Relaxed crystal structures

Si2Te (Cmcm), relaxed in r2SCAN:
{"group": "Cmcm", "cell": {"a": 3.99, "b": 20.949, "c": 3.836}, "sites": [["Si", "4c", 0, 0.0328, 0.25], ["Si", "4c", 0, 0.5949, 0.25], ["Te", "4c", 0, 0.3265, 0.25]]}

Si2Te (I4/mmm), relaxed in r2SCAN:
{"group": "I4/mmm", "cell": {"a": 12.714, "c": 3.937}, "sites": [["Si", "16l", 0.3332, 0.094, 0], ["Te", "8h", 0.1372, 0.1372, 0]]}

SiTe3 (P21/c), relaxed in r2SCAN:
{"group": "P2_1/c", "cell": {"a": 7.51, "b": 12.149, "c": 7.166, "beta": 87.09}, "sites": [["Si", "4e", 0.1243, 0.2817, 0.6357], ["Te", "4e", 0.9302, 0.1738, 0.4231], ["Te", "4e", 0.408, 0.3205, 0.2085], ["Te", "4e", 0.2236, 0.4537, 0.463]]}
